Relaxed structures from a DFT study of an adatom of Pt on free-standing monolayer 1T-HfS2

They can include metastable forms and reference structures, such as a clean host or a free molecule. Learned potentials proposed many of the starting structures, and made any amorphous part.

A slab (Hf36PtS72, charge -1, net moment 1 μB), relaxed in r2SCAN+rVV10:
109
Lattice="21.7999 0 0 -10.8999 18.8793 0 0 0 19" pbc="T T F"
S 12.696 1.054 7.684
S 16.327 1.061 7.682
S 19.893 1.132 7.662
S 10.872 4.209 7.717
S 14.514 4.214 7.685
S 18.159 4.218 7.703
S -1.787 7.335 7.738
S 12.699 7.37 7.723
S 16.347 7.357 7.696
S -3.622 10.497 7.73
S 0.024 10.478 7.738
S -1.812 13.639 7.736
S 1.829 13.624 7.722
S 5.471 13.626 7.737
S -0.012 16.776 7.72
S 3.635 16.773 7.699
S 9.052 1.048 7.756
S 7.238 4.194 7.787
S 1.836 7.316 7.791
S 5.429 7.331 7.795
S 9.063 7.362 7.753
S 3.642 10.475 7.761
S 7.268 10.501 7.774
S 10.898 10.532 7.792
S 14.527 10.505 7.756
S -5.456 13.668 7.805
S 9.119 13.668 7.823
S -3.665 16.783 7.807
S 7.302 16.768 7.756
S 1.891 1.037 7.917
S 3.584 4.149 7.9
S 0.065 4.154 7.853
S 12.738 13.688 7.9
S 5.347 0.988 7.957
S -7.317 16.842 8.035
S 11.015 16.768 7.958
Hf 21.633 0.078 9.021
Hf 14.503 0.007 9.118
Hf 12.699 3.156 9.124
Hf 16.315 3.162 9.131
Hf -3.647 6.328 9.148
Hf 14.522 6.303 9.137
Hf 1.817 15.732 9.146
Hf 5.444 15.736 9.15
Hf 10.883 0.002 9.152
Hf 18.096 0.015 9.159
Hf 9.077 3.149 9.188
Hf 19.924 3.224 9.17
Hf 0.014 6.284 9.219
Hf 7.256 6.294 9.217
Hf 10.89 6.301 9.164
Hf -5.445 9.445 9.16
Hf -1.801 9.439 9.163
Hf 1.826 9.432 9.208
Hf 5.447 9.437 9.214
Hf 9.079 9.447 9.206
Hf 12.714 9.442 9.196
Hf -7.244 12.563 9.243
Hf -3.616 12.583 9.183
Hf 0.009 12.583 9.166
Hf 3.639 12.586 9.18
Hf 7.272 12.594 9.213
Hf -1.804 15.737 9.193
Hf 7.249 0.012 9.253
Hf 5.45 3.129 9.255
Hf 3.631 6.266 9.276
Hf 10.903 12.588 9.287
Hf -5.414 15.733 9.302
Hf 9.073 15.75 9.29
Hf 1.809 3.065 9.44
Hf -9.016 15.673 9.49
Hf -7.334 18.831 9.64
S 10.92 2.102 10.59
S 14.514 2.105 10.561
S 18.103 2.123 10.582
S 12.72 5.244 10.583
S -1.869 5.279 10.631
S 9.102 5.251 10.626
S 16.331 5.253 10.573
S -3.631 8.396 10.597
S -0.011 8.406 10.634
S 7.271 8.402 10.649
S 10.903 8.383 10.626
S 14.544 8.38 10.599
S -5.405 11.498 10.643
S -1.797 11.53 10.611
S 1.82 11.55 10.625
S 5.444 11.552 10.639
S 0.025 14.682 10.605
S 3.629 14.698 10.595
S -1.76 17.823 10.638
S 1.824 17.835 10.576
S 5.412 17.847 10.59
S 9.019 17.907 10.613
S 7.318 2.114 10.679
S 1.796 5.286 10.734
S 5.478 5.272 10.695
S 3.634 8.416 10.667
S 9.063 11.531 10.68
S 12.732 11.503 10.683
S -3.571 14.651 10.666
S 7.225 14.704 10.656
S -0.177 2.257 10.798
S -7.151 14.564 10.777
S 10.841 14.665 10.77
S -5.296 17.791 10.8
S 3.739 2.205 10.865
Pt 1.205 0.431 11.141
S -8.561 17.383 11.338

A slab (Hf36PtS72, charge -1, net moment 1 μB), relaxed in HSE06:
109
Lattice="21.8967 0 0 -10.9484 18.9631 0 0 0 19" pbc="T T F"
S 9.124 7.374 7.735
S 5.455 1.04 7.795
S 9.125 1.04 7.777
S 12.794 1.038 7.797
S 3.627 4.202 7.797
S 7.294 4.204 7.758
S 10.956 4.204 7.757
S 14.623 4.2 7.795
S -1.823 7.359 7.837
S 1.803 7.366 7.799
S 5.463 7.375 7.759
S 12.786 7.374 7.755
S 16.448 7.365 7.795
S -3.641 10.533 7.797
S -0.005 10.534 7.8
S 3.638 10.543 7.78
S 7.293 10.546 7.758
S 10.954 10.546 7.754
S 14.611 10.542 7.773
S -5.471 13.703 7.795
S -1.823 13.696 7.795
S 1.824 13.703 7.801
S 5.471 13.721 7.798
S 9.124 13.723 7.794
S 12.777 13.721 7.792
S -7.311 16.866 7.833
S -3.653 16.852 7.796
S 0.007 16.852 7.799
S 3.664 16.864 7.838
S 1.785 1.034 7.885
S 16.463 1.033 7.884
S 20.074 1.054 7.911
S -0.037 4.191 7.886
S 18.287 4.19 7.885
S 7.3 16.901 7.883
S 10.947 16.904 7.883
Hf 7.297 0.007 9.222
Hf 10.953 0.007 9.225
Hf 5.469 3.162 9.216
Hf 9.125 3.163 9.188
Hf 12.781 3.162 9.215
Hf 3.648 6.316 9.218
Hf 7.297 6.32 9.175
Hf 10.953 6.32 9.173
Hf 14.602 6.315 9.213
Hf -1.824 9.477 9.243
Hf 1.829 9.476 9.227
Hf 5.477 9.481 9.19
Hf 9.125 9.485 9.172
Hf 12.772 9.48 9.184
Hf 16.42 9.476 9.222
Hf -3.651 12.641 9.227
Hf 0.003 12.641 9.231
Hf 3.657 12.643 9.227
Hf 7.303 12.648 9.215
Hf 10.946 12.647 9.212
Hf 14.592 12.643 9.219
Hf -5.478 15.806 9.239
Hf -1.824 15.806 9.229
Hf 1.83 15.806 9.244
Hf 3.647 0.007 9.276
Hf 14.604 0.007 9.28
Hf 1.82 3.158 9.264
Hf 16.431 3.156 9.262
Hf 0.005 6.316 9.281
Hf 18.245 6.314 9.278
Hf 5.483 15.804 9.28
Hf 9.125 15.81 9.26
Hf 12.766 15.803 9.273
Hf -0.002 0.003 9.4
Hf 18.254 0.003 9.396
Hf -1.823 3.156 9.399
S 7.313 2.115 10.642
S 10.937 2.116 10.642
S 5.492 5.277 10.642
S 9.126 5.275 10.612
S 12.759 5.277 10.639
S 3.665 8.436 10.645
S 7.307 8.426 10.612
S 10.945 8.426 10.61
S 14.585 8.436 10.639
S 5.477 11.574 10.644
S 9.126 11.571 10.638
S 12.774 11.574 10.638
S 3.693 2.117 10.686
S 14.558 2.118 10.686
S 1.856 5.299 10.688
S 16.393 5.299 10.685
S -3.657 8.448 10.68
S 0.008 8.448 10.683
S -5.477 11.588 10.656
S -1.825 11.595 10.667
S 1.828 11.588 10.662
S -7.285 14.733 10.676
S -3.645 14.747 10.664
S -0.005 14.747 10.668
S 3.637 14.734 10.683
S 7.289 14.709 10.686
S 10.962 14.708 10.682
S -5.453 17.906 10.678
S -1.824 17.913 10.659
S 1.805 17.907 10.682
S -1.824 5.307 10.764
S -9.088 17.889 10.761
S 5.442 17.891 10.763
S 0.173 2.209 10.867
S 18.079 2.204 10.863
S 9.122 17.712 10.863
Pt 20.077 1.053 11.265

A slab (Hf36PtS72, charge -2), relaxed in r2SCAN+rVV10:
109
Lattice="21.7999 0 0 -10.8999 18.8793 0 0 0 19" pbc="T T F"
S 5.431 1.033 7.818
S 9.085 1.035 7.803
S 12.738 1.033 7.818
S 3.608 4.18 7.828
S 7.262 4.184 7.782
S 10.908 4.184 7.783
S 14.561 4.18 7.829
S 1.794 7.332 7.818
S 5.439 7.342 7.783
S 9.085 7.342 7.752
S 12.731 7.342 7.783
S 16.375 7.332 7.818
S -3.626 10.486 7.825
S -0.005 10.486 7.825
S 3.623 10.495 7.804
S 7.261 10.499 7.783
S 10.908 10.499 7.783
S 14.547 10.495 7.803
S -5.447 13.641 7.825
S -1.815 13.635 7.817
S 1.817 13.641 7.825
S 5.448 13.66 7.818
S 9.085 13.665 7.828
S 12.722 13.66 7.818
S -3.637 16.777 7.825
S 0.007 16.777 7.825
S 1.781 1.032 7.919
S 16.388 1.032 7.919
S 19.985 1.048 7.934
S -0.031 4.171 7.919
S 18.2 4.171 7.919
S -1.815 7.326 7.868
S -7.279 16.789 7.867
S 3.649 16.789 7.868
S 7.272 16.821 7.919
S 10.897 16.822 7.919
Hf 5.443 3.149 9.247
Hf 9.085 3.15 9.217
Hf 12.726 3.149 9.247
Hf 3.633 6.284 9.247
Hf 7.265 6.291 9.202
Hf 10.904 6.291 9.202
Hf 14.536 6.284 9.247
Hf 5.455 9.437 9.217
Hf 9.085 9.443 9.202
Hf 12.715 9.437 9.217
Hf 7.275 12.591 9.247
Hf 10.895 12.591 9.247
Hf 3.633 0.006 9.315
Hf 7.264 0.009 9.257
Hf 10.906 0.009 9.257
Hf 14.536 0.006 9.315
Hf 1.809 3.141 9.315
Hf 16.36 3.141 9.317
Hf 0.007 6.288 9.315
Hf 18.163 6.288 9.315
Hf -1.815 9.435 9.273
Hf 1.824 9.431 9.258
Hf 16.345 9.431 9.257
Hf -3.636 12.584 9.26
Hf 0.006 12.583 9.26
Hf 3.645 12.585 9.258
Hf 14.525 12.585 9.257
Hf -5.453 15.735 9.273
Hf -1.815 15.737 9.26
Hf 1.822 15.735 9.273
Hf 5.458 15.73 9.315
Hf 9.085 15.743 9.316
Hf 12.711 15.73 9.315
Hf -1.815 3.151 9.427
Hf -10.895 18.877 9.427
Hf 7.264 18.877 9.427
S 9.085 5.25 10.645
S 7.274 8.387 10.645
S 10.896 8.387 10.645
S 3.683 2.105 10.729
S 7.283 2.107 10.679
S 10.886 2.107 10.679
S 14.486 2.104 10.73
S 1.849 5.282 10.729
S 5.469 5.254 10.684
S 12.701 5.254 10.684
S 16.321 5.282 10.73
S -3.639 8.413 10.719
S 0.008 8.413 10.719
S 3.651 8.399 10.679
S 14.519 8.399 10.679
S -5.451 11.536 10.701
S -1.815 11.543 10.702
S 1.82 11.536 10.701
S 5.452 11.519 10.679
S 9.085 11.517 10.684
S 12.718 11.519 10.679
S 7.251 14.638 10.729
S 10.919 14.638 10.729
S -7.249 14.666 10.719
S -3.626 14.68 10.702
S -0.004 14.68 10.702
S 3.619 14.666 10.719
S -5.425 17.825 10.719
S -1.815 17.833 10.701
S 1.795 17.825 10.719
S -1.815 5.284 10.81
S -9.047 17.81 10.81
S 5.416 17.81 10.81
S 0.189 2.206 10.925
S 17.981 2.205 10.926
S 9.085 17.614 10.925
Pt 19.985 1.048 11.248

A slab (Hf36PtS72, charge -2, net moment 2 μB), relaxed in r2SCAN+rVV10:
109
Lattice="21.7999 0 0 -10.8999 18.8793 0 0 0 19" pbc="T T F"
S 10.901 4.197 7.743
S 5.426 1.035 7.803
S 9.077 1.04 7.763
S 12.724 1.039 7.761
S 16.376 1.035 7.806
S 3.609 4.184 7.81
S 7.254 4.195 7.766
S 14.548 4.195 7.767
S 18.192 4.185 7.809
S -1.809 7.341 7.805
S 1.81 7.34 7.801
S 5.437 7.35 7.784
S 9.077 7.354 7.762
S 12.724 7.355 7.765
S 16.364 7.351 7.782
S -3.631 10.495 7.809
S 0 10.488 7.805
S 3.633 10.495 7.809
S 7.263 10.513 7.808
S 10.901 10.519 7.811
S 14.537 10.514 7.809
S -5.463 13.646 7.846
S -1.822 13.63 7.801
S 1.822 13.631 7.803
S 5.464 13.644 7.842
S -3.655 16.766 7.808
S 0 16.768 7.785
S 3.654 16.766 7.807
S 1.784 1.026 7.898
S 20.02 1.027 7.895
S 0.002 4.178 7.852
S 9.089 13.679 7.898
S 12.714 13.679 7.896
S -7.304 16.766 7.9
S 7.307 16.766 7.899
S 10.9 16.78 7.92
Hf 7.263 0.003 9.229
Hf 10.899 0.002 9.202
Hf 14.537 0.003 9.23
Hf 5.448 3.142 9.231
Hf 9.08 3.146 9.188
Hf 12.719 3.145 9.187
Hf 16.354 3.145 9.229
Hf -3.632 6.292 9.24
Hf 3.634 6.29 9.24
Hf 7.265 6.291 9.202
Hf 10.9 6.296 9.187
Hf 14.536 6.294 9.202
Hf -5.451 9.442 9.239
Hf -1.815 9.439 9.245
Hf 1.819 9.439 9.245
Hf 5.455 9.44 9.239
Hf 9.085 9.442 9.23
Hf 12.717 9.444 9.232
Hf 0.001 12.59 9.244
Hf -1.818 15.739 9.238
Hf 1.818 15.739 9.238
Hf 3.632 0 9.291
Hf 18.171 0.001 9.289
Hf -1.819 3.148 9.298
Hf 1.823 3.146 9.3
Hf 0.002 6.29 9.259
Hf -7.265 12.587 9.295
Hf -3.632 12.588 9.258
Hf 3.635 12.588 9.256
Hf 7.269 12.586 9.295
Hf 10.902 12.591 9.288
Hf -5.447 15.74 9.3
Hf 5.448 15.739 9.296
Hf 0.003 0.007 9.404
Hf -9.077 15.738 9.404
Hf 9.081 15.736 9.403
S 10.901 2.107 10.629
S 9.09 5.243 10.631
S 12.713 5.243 10.632
S 3.668 2.137 10.713
S 7.286 2.111 10.659
S 14.518 2.11 10.658
S 18.136 2.136 10.71
S -1.822 5.268 10.711
S 1.826 5.268 10.709
S 5.466 5.255 10.668
S 16.337 5.254 10.665
S -3.634 8.393 10.68
S 0.002 8.401 10.688
S 3.638 8.393 10.68
S 7.269 8.377 10.661
S 10.901 8.374 10.659
S 14.534 8.377 10.661
S -5.433 11.523 10.709
S -1.809 11.537 10.691
S 1.813 11.537 10.694
S 5.437 11.522 10.705
S 9.069 11.496 10.711
S 12.733 11.496 10.71
S -3.609 14.684 10.703
S 0.002 14.69 10.678
S 3.612 14.684 10.7
S -5.399 17.843 10.714
S -1.8 17.841 10.667
S 1.804 17.841 10.664
S 5.404 17.842 10.712
S 0.002 2.136 10.784
S -7.233 14.668 10.782
S 7.235 14.668 10.779
S 10.901 14.485 10.891
S -8.9 17.937 10.901
S 8.905 17.935 10.896
Pt 10.901 16.788 11.257

A slab (Hf36PtS72, charge -2), relaxed in r2SCAN+rVV10:
109
Lattice="21.7999 0 0 -10.8999 18.8793 0 0 0 19" pbc="T T F"
S 12.707 1.046 7.694
S 16.33 1.049 7.708
S 19.871 1.089 7.658
S 10.872 4.199 7.726
S 14.513 4.204 7.692
S 18.15 4.211 7.689
S -1.805 7.347 7.705
S 1.837 7.331 7.734
S 9.061 7.351 7.75
S 12.697 7.362 7.722
S 16.341 7.358 7.686
S -3.63 10.502 7.726
S 0.019 10.485 7.727
S -1.813 13.63 7.734
S 1.841 13.622 7.741
S 0.004 16.77 7.735
S 3.658 16.763 7.742
S 9.072 1.049 7.758
S 0.033 4.175 7.761
S 3.627 4.15 7.822
S 7.234 4.177 7.793
S 5.443 7.337 7.775
S 3.653 10.489 7.764
S 7.27 10.513 7.795
S 10.892 10.515 7.789
S 14.522 10.516 7.759
S 5.484 13.635 7.786
S -5.463 13.662 7.808
S -3.659 16.772 7.804
S 5.419 1.005 7.888
S 9.104 13.702 7.898
S 12.722 13.754 7.949
S 7.338 16.748 7.855
S 10.95 16.728 7.919
S 1.887 0.964 7.958
S -7.337 16.797 8.033
Hf 21.652 0.11 9.031
Hf 12.706 3.151 9.144
Hf 16.324 3.169 9.138
Hf -3.649 6.317 9.128
Hf 14.521 6.303 9.133
Hf 18.077 0.017 9.175
Hf 9.082 3.148 9.199
Hf 19.939 3.2 9.167
Hf -0.004 6.297 9.158
Hf 3.628 6.284 9.216
Hf 7.258 6.293 9.207
Hf 10.892 6.297 9.169
Hf -1.812 9.441 9.154
Hf 1.823 9.436 9.185
Hf 5.452 9.444 9.215
Hf 9.079 9.449 9.219
Hf 12.715 9.445 9.192
Hf -5.456 9.455 9.159
Hf -3.628 12.577 9.198
Hf 0.01 12.581 9.173
Hf 3.648 12.585 9.211
Hf -1.802 15.722 9.187
Hf 1.829 15.722 9.17
Hf 5.468 15.731 9.223
Hf -3.601 18.875 9.244
Hf 0.002 18.875 9.165
Hf 3.602 18.876 9.155
Hf 1.796 3.147 9.29
Hf 5.45 3.143 9.287
Hf 7.29 12.605 9.274
Hf 10.918 12.597 9.258
Hf 14.516 12.6 9.255
Hf -5.429 15.707 9.301
Hf 9.151 15.783 9.437
Hf -7.179 18.856 9.49
Hf -9.07 15.819 9.637
S -0.092 2.12 10.625
S 10.915 2.096 10.604
S 14.519 2.112 10.582
S 18.114 2.143 10.589
S 9.092 5.247 10.63
S 12.72 5.245 10.596
S -1.846 5.271 10.607
S 16.337 5.259 10.571
S -3.631 8.386 10.586
S -0.012 8.392 10.602
S 3.622 8.392 10.644
S 10.906 8.375 10.63
S 14.541 8.376 10.597
S -5.413 11.496 10.649
S -1.8 11.52 10.614
S 1.811 11.531 10.637
S 0.019 14.675 10.618
S 3.618 14.688 10.638
S 1.816 17.828 10.604
S 5.398 17.86 10.645
S 7.306 2.104 10.686
S 1.781 5.273 10.662
S 5.448 5.266 10.689
S 7.261 8.384 10.651
S 5.432 11.527 10.67
S 9.075 11.503 10.701
S 12.731 11.489 10.684
S -3.573 14.65 10.668
S 7.223 14.683 10.738
S -1.759 17.815 10.653
S 3.623 2.16 10.772
S -7.153 14.575 10.802
S -5.286 17.792 10.779
S 8.855 17.902 10.805
S 10.863 14.544 10.865
Pt 11.132 17.627 11.144
S -8.432 17.606 11.342

A slab (Hf36PtS72, charge -2), relaxed in HSE06:
109
Lattice="21.8967 0 0 -10.9484 18.9631 0 0 0 19" pbc="T T F"
S 9.124 7.375 7.746
S 5.452 1.037 7.815
S 9.124 1.04 7.798
S 12.795 1.037 7.814
S 3.62 4.197 7.823
S 7.292 4.202 7.777
S 10.956 4.202 7.776
S 14.628 4.197 7.822
S 1.799 7.364 7.815
S 5.46 7.375 7.777
S 12.788 7.375 7.776
S 16.449 7.364 7.814
S -3.643 10.532 7.819
S -0.006 10.532 7.819
S 3.638 10.542 7.798
S 7.292 10.547 7.777
S 10.956 10.547 7.776
S 14.61 10.542 7.798
S -5.473 13.703 7.819
S -1.825 13.696 7.813
S 1.824 13.702 7.818
S 5.471 13.723 7.814
S 9.124 13.73 7.822
S 12.777 13.723 7.815
S -3.655 16.852 7.819
S 0.006 16.852 7.818
S 1.785 1.035 7.92
S 16.463 1.034 7.918
S 20.073 1.054 7.939
S -0.036 4.189 7.919
S 18.285 4.189 7.918
S -1.824 7.357 7.863
S -7.314 16.865 7.864
S 3.665 16.865 7.862
S 7.303 16.9 7.919
S 10.945 16.9 7.919
Hf 7.291 0.011 9.248
Hf 10.957 0.011 9.247
Hf 5.459 3.163 9.238
Hf 9.124 3.164 9.206
Hf 12.789 3.163 9.236
Hf 3.644 6.306 9.238
Hf 7.294 6.318 9.189
Hf 10.954 6.318 9.189
Hf 14.604 6.306 9.237
Hf 1.831 9.469 9.248
Hf 5.477 9.48 9.207
Hf 9.124 9.488 9.189
Hf 12.771 9.48 9.206
Hf 16.417 9.469 9.247
Hf -3.655 12.639 9.249
Hf 0.006 12.639 9.249
Hf 3.663 12.643 9.247
Hf 14.584 12.643 9.248
Hf 7.309 12.655 9.237
Hf 10.939 12.654 9.237
Hf -1.824 15.809 9.249
Hf 3.639 0.008 9.309
Hf 14.609 0.008 9.308
Hf 1.804 3.149 9.312
Hf 16.444 3.148 9.31
Hf 0.001 6.308 9.309
Hf 18.246 6.308 9.309
Hf -1.825 9.474 9.265
Hf -5.481 15.807 9.265
Hf 1.832 15.807 9.264
Hf 5.486 15.808 9.308
Hf 9.124 15.826 9.312
Hf 12.762 15.808 9.309
Hf 18.252 0.003 9.438
Hf 21.893 0.002 9.439
Hf 20.072 3.156 9.438
S 9.124 5.275 10.629
S 7.306 8.424 10.629
S 10.942 8.424 10.629
S 3.697 2.113 10.719
S 7.314 2.117 10.665
S 10.935 2.117 10.664
S 14.551 2.113 10.717
S 1.853 5.305 10.719
S 5.492 5.278 10.67
S 12.756 5.277 10.669
S 16.394 5.305 10.718
S 3.665 8.436 10.665
S 14.583 8.435 10.665
S -3.656 8.452 10.706
S 0.007 8.452 10.706
S -5.476 11.587 10.683
S -1.824 11.596 10.687
S 1.828 11.587 10.683
S 5.475 11.572 10.665
S 9.124 11.569 10.669
S 12.772 11.571 10.665
S -7.282 14.731 10.706
S -3.643 14.746 10.688
S -0.006 14.746 10.687
S 3.633 14.731 10.705
S 7.28 14.705 10.718
S 10.967 14.705 10.719
S -5.45 17.904 10.706
S -1.824 17.913 10.683
S 1.801 17.904 10.705
S -1.825 5.315 10.808
S -9.082 17.886 10.808
S 5.433 17.886 10.807
S 0.187 2.215 10.926
S 18.06 2.215 10.925
S 9.124 17.694 10.925
Pt 20.071 1.054 11.254

A slab (Hf36PtS72, charge +2, net moment 2 μB), relaxed in HSE06:
109
Lattice="21.8967 0 0 -10.9484 18.9631 0 0 0 19" pbc="T T F"
S 1.825 1.049 7.826
S 5.451 1.046 7.798
S 20.095 1.046 7.798
S 9.118 1.057 7.798
S 12.773 1.058 7.792
S 16.428 1.057 7.798
S 0.014 4.193 7.793
S 3.636 4.193 7.793
S 7.327 4.227 7.762
S 10.948 4.216 7.802
S 14.598 4.216 7.802
S 18.219 4.227 7.762
S -1.829 7.365 7.792
S 1.825 7.361 7.789
S 5.478 7.365 7.793
S 9.128 7.372 7.802
S 12.773 7.374 7.812
S 16.418 7.372 7.801
S -3.657 10.531 7.791
S 0 10.531 7.78
S 3.65 10.531 7.78
S 7.307 10.531 7.791
S 10.952 10.533 7.806
S 14.594 10.533 7.806
S -5.484 13.695 7.802
S -1.828 13.697 7.785
S 1.825 13.694 7.782
S 5.478 13.696 7.785
S 9.134 13.695 7.802
S 12.773 13.661 7.771
S -7.307 16.873 7.802
S -3.66 16.859 7.798
S -0.004 16.855 7.785
S 3.653 16.854 7.785
S 7.31 16.859 7.798
S 10.957 16.873 7.801
Hf 5.572 3.215 9.134
Hf 19.974 3.215 9.133
Hf 12.773 15.686 9.143
Hf 1.825 3.211 9.186
Hf 9.165 3.155 9.249
Hf 12.773 3.161 9.232
Hf 16.382 3.155 9.248
Hf 10.956 6.323 9.249
Hf 14.591 6.323 9.249
Hf -3.667 6.356 9.245
Hf -0.007 6.352 9.225
Hf 3.656 6.352 9.226
Hf 7.317 6.356 9.246
Hf -1.821 9.493 9.21
Hf 1.825 9.492 9.211
Hf 5.47 9.493 9.211
Hf 9.126 9.478 9.234
Hf 16.421 9.478 9.233
Hf -3.635 12.636 9.216
Hf 0.005 12.643 9.214
Hf 3.645 12.643 9.215
Hf 7.285 12.636 9.216
Hf -5.449 15.777 9.237
Hf -1.814 15.795 9.219
Hf 1.825 15.795 9.217
Hf 5.464 15.795 9.219
Hf 9.098 15.777 9.237
Hf -7.252 18.932 9.192
Hf 10.902 18.933 9.192
Hf -3.617 18.951 9.233
Hf 0.011 18.951 9.215
Hf 3.639 18.951 9.215
Hf 7.267 18.951 9.233
Hf 12.773 9.471 9.253
Hf -7.275 12.605 9.255
Hf 10.925 12.605 9.256
S 7.278 2.12 10.639
S 18.269 2.12 10.638
S -1.824 5.242 10.635
S 5.474 5.242 10.636
S 1.825 11.584 10.648
S -7.32 14.758 10.646
S 10.97 14.758 10.646
S 10.951 2.095 10.668
S 14.596 2.095 10.668
S 1.825 5.247 10.657
S 9.119 5.264 10.667
S 12.773 5.259 10.674
S 16.428 5.264 10.667
S -3.64 8.432 10.666
S 0.002 8.425 10.653
S 3.647 8.425 10.653
S 7.29 8.433 10.666
S 10.943 8.428 10.676
S 14.604 8.428 10.676
S -5.462 11.588 10.672
S -1.821 11.586 10.651
S 5.471 11.586 10.651
S 9.112 11.588 10.672
S 12.773 11.59 10.674
S -3.648 14.748 10.662
S 0 14.746 10.651
S 3.65 14.746 10.651
S 7.298 14.748 10.662
S -5.491 17.918 10.665
S -1.826 17.907 10.66
S 1.825 17.905 10.652
S 5.476 17.907 10.66
S 9.141 17.919 10.665
S -0.109 2.171 10.802
S 3.759 2.171 10.802
S -9.124 17.78 10.808
Pt 1.825 1.052 11.238

A slab (Hf36PtS72, charge +1, net moment 1 μB), relaxed in HSE06:
109
Lattice="21.8967 0 0 -10.9484 18.9631 0 0 0 19" pbc="T T F"
S 5.471 7.365 7.747
S 9.124 7.363 7.746
S 12.777 7.365 7.745
S -3.646 10.545 7.746
S -0.002 10.545 7.747
S 3.648 10.543 7.743
S 7.299 10.535 7.739
S 10.95 10.535 7.738
S 14.6 10.543 7.742
S 1.787 1.038 7.846
S 5.455 1.049 7.805
S 9.124 1.048 7.784
S 12.793 1.049 7.803
S 16.46 1.039 7.841
S -0.023 4.197 7.797
S 3.645 4.205 7.77
S 7.29 4.199 7.771
S 10.958 4.199 7.77
S 14.603 4.206 7.766
S 18.272 4.197 7.795
S -1.823 7.371 7.76
S 1.822 7.37 7.755
S 16.427 7.371 7.753
S -5.475 13.713 7.764
S -1.824 13.71 7.762
S 1.827 13.713 7.765
S 5.477 13.717 7.772
S 9.124 13.69 7.755
S 12.771 13.717 7.772
S -7.314 16.872 7.811
S -3.655 16.863 7.784
S 0.007 16.862 7.783
S 3.666 16.871 7.811
S 7.312 16.89 7.837
S 10.937 16.891 7.839
S 20.075 1.038 7.855
Hf 1.867 3.2 9.18
Hf 5.493 3.159 9.234
Hf 9.124 3.163 9.204
Hf 12.754 3.159 9.232
Hf 16.38 3.203 9.176
Hf -3.651 6.343 9.198
Hf 0.003 6.343 9.2
Hf 3.654 6.346 9.202
Hf 7.301 6.323 9.189
Hf 10.947 6.323 9.188
Hf 14.594 6.349 9.198
Hf -5.469 9.493 9.17
Hf -1.824 9.493 9.18
Hf 1.822 9.493 9.172
Hf 5.475 9.48 9.167
Hf 9.124 9.473 9.173
Hf 12.773 9.48 9.166
Hf -7.29 12.64 9.183
Hf -3.646 12.648 9.189
Hf -0.002 12.648 9.19
Hf 3.643 12.64 9.184
Hf 7.285 12.617 9.195
Hf 10.963 12.616 9.194
Hf 9.125 15.725 9.188
Hf -9.112 15.785 9.244
Hf -5.471 15.802 9.217
Hf -1.824 15.802 9.21
Hf 1.824 15.802 9.217
Hf 5.465 15.785 9.244
Hf -3.645 18.959 9.218
Hf -0.003 18.958 9.217
Hf 3.662 -0.002 9.262
Hf 14.587 -0.001 9.26
Hf -1.825 3.188 9.255
Hf -10.93 18.947 9.286
Hf 7.279 18.949 9.278
S 1.833 5.287 10.629
S 5.475 5.282 10.631
S 9.125 5.274 10.624
S 12.775 5.282 10.628
S 16.415 5.286 10.626
S -3.651 8.442 10.618
S 0.002 8.442 10.619
S 3.65 8.442 10.614
S 7.298 8.432 10.608
S 10.952 8.432 10.607
S 14.6 8.442 10.613
S -5.473 11.587 10.616
S -1.824 11.59 10.62
S 1.825 11.587 10.617
S 5.469 11.575 10.617
S 9.125 11.572 10.612
S 12.78 11.576 10.616
S -3.647 14.744 10.639
S -0.001 14.744 10.639
S 7.3 14.71 10.643
S 10.948 14.71 10.643
S 3.639 2.131 10.659
S 7.305 2.11 10.653
S 10.945 2.11 10.651
S 14.61 2.132 10.656
S -1.825 5.294 10.655
S -7.293 14.733 10.651
S 3.645 14.733 10.651
S -9.124 17.9 10.704
S -5.466 17.905 10.668
S -1.824 17.909 10.65
S 1.819 17.906 10.667
S 5.478 17.902 10.701
S 0.07 2.218 10.781
S 18.179 2.216 10.773
S 9.126 17.666 10.868
Pt 20.071 0.933 11.261
